Relaxed structures: P-3m1 Ti2O(0001) on P4/nmm ZrSiSe(001)

5 cells of Ti2O(0001) on 3 of ZrSiSe(001), with [1-100] along [110]; the film is strained by +3.9% and +0.0% in the plane and −1.3% along its normal. The learned potential PET-MAD placed the film on the substrate, for up to three pairs of terminations. DFT then relaxed up to 6 Å on each side of the interface, with the rest of the substrate held and the rest of the film rigid, and the same atoms of each slab alone.

The interface (15 O, 12 Se, 12 Si, 30 Ti and 12 Zr atoms), relaxed in r2SCAN+rVV10:
81
Lattice="3.6095 3.6095 0 -7.2191 3.6095 0 0 0 43.2" pbc="T T F"
Se -5.417 3.612 6.762
Se -1.807 3.612 6.762
Se 1.802 3.612 6.762
Zr -3.612 1.806 7.892
Zr -0.002 1.806 7.892
Zr -3.612 5.416 7.892
Si -0.002 0.001 10.036
Si -1.808 1.804 10.036
Si 1.801 1.804 10.036
Si -3.612 3.61 10.036
Si -0.002 3.61 10.036
Si -1.809 5.413 10.036
Zr -5.414 3.61 12.188
Zr -1.805 3.61 12.188
Zr 1.805 3.61 12.188
Se -3.61 1.805 13.222
Se 0 1.805 13.222
Se -3.61 5.414 13.222
Se -5.414 3.61 15.386
Se -1.805 3.61 15.386
Se 1.805 3.61 15.386
Zr -3.61 1.805 16.419
Zr 0 1.805 16.419
Zr -3.61 5.414 16.419
Si -1.801 1.8 18.566
Si -7.211 3.608 18.569
Si -3.605 3.609 18.571
Si 0.002 3.604 18.57
Si -5.407 5.409 18.568
Si -1.804 5.408 18.571
Zr -5.405 3.602 20.702
Zr -1.797 3.615 20.694
Zr 1.812 3.589 20.688
Se 0.03 1.797 21.834
Se -3.614 5.429 21.844
Se 0.006 5.38 21.782
Ti 0.061 3.548 23.784
Ti -5.178 4.944 23.833
Ti -1.977 5.616 23.807
Ti -0.612 0.382 23.851
Ti -2.845 2.893 23.887
Ti -1.211 2.184 25.98
Ti -3.406 4.398 26.03
Ti 1.651 2.922 26.058
Ti -6.268 3.63 26.06
Ti -0.496 5.082 26.052
O 0.463 1.724 27.309
O -4.569 3.173 27.31
O -1.696 3.879 27.296
O 1.205 4.624 27.299
O -3.862 6.065 27.319
Ti -0.727 0.526 28.572
Ti -2.891 2.69 28.566
Ti -0.006 3.414 28.569
Ti -5.057 4.855 28.573
Ti -2.166 5.575 28.571
Ti -1.253 2.165 30.799
Ti 1.635 2.887 30.799
Ti -6.306 3.609 30.799
Ti -3.419 4.331 30.799
Ti -0.531 5.053 30.799
O 0.439 1.693 32.068
O -4.614 3.137 32.068
O -1.726 3.859 32.068
O 1.161 4.581 32.068
O -3.892 6.024 32.068
Ti -0.759 0.486 33.298
Ti -2.925 2.652 33.298
Ti -0.037 3.374 33.298
Ti -5.091 4.818 33.298
Ti -2.203 5.54 33.298
Ti -1.275 2.141 35.642
Ti 1.612 2.863 35.642
Ti -6.329 3.585 35.642
Ti -3.441 4.306 35.642
Ti -0.553 5.028 35.642
O 0.388 1.638 36.502
O -4.665 3.082 36.502
O -1.778 3.803 36.502
O 1.11 4.525 36.502
O -3.943 5.969 36.502

The strained slab of P-3m1 Ti2O(0001) alone (15 O and 30 Ti atoms), relaxed in r2SCAN+rVV10:
45
Lattice="3.6095 3.6095 0 -7.2191 3.6095 0 0 0 25.92" pbc="T T F"
Ti -0.673 0.536 6.611
Ti -2.837 2.705 6.612
Ti 0.051 3.426 6.612
Ti -5.004 4.872 6.613
Ti -2.117 5.592 6.612
Ti -1.198 2.177 8.801
Ti 1.69 2.899 8.804
Ti -6.251 3.621 8.802
Ti -3.364 4.343 8.802
Ti -0.476 5.064 8.801
O 0.49 1.7 10.088
O -4.563 3.144 10.088
O -1.675 3.866 10.088
O 1.212 4.588 10.088
O -3.841 6.032 10.088
Ti -0.714 0.497 11.354
Ti -2.879 2.663 11.354
Ti 0.008 3.385 11.354
Ti -5.045 4.829 11.354
Ti -2.157 5.551 11.354
Ti -1.236 2.135 13.576
Ti 1.651 2.857 13.576
Ti -6.29 3.579 13.576
Ti -3.402 4.301 13.576
Ti -0.514 5.022 13.576
O 0.456 1.663 14.846
O -4.597 3.107 14.846
O -1.71 3.829 14.846
O 1.178 4.551 14.846
O -3.875 5.994 14.846
Ti -0.743 0.456 16.076
Ti -2.908 2.622 16.076
Ti -0.021 3.344 16.076
Ti -5.074 4.788 16.076
Ti -2.187 5.51 16.076
Ti -1.259 2.111 18.419
Ti 1.629 2.833 18.419
Ti -6.312 3.555 18.419
Ti -3.424 4.277 18.419
Ti -0.537 4.998 18.419
O 0.405 1.608 19.279
O -4.648 3.051 19.279
O -1.761 3.773 19.279
O 1.127 4.495 19.279
O -3.927 5.939 19.279
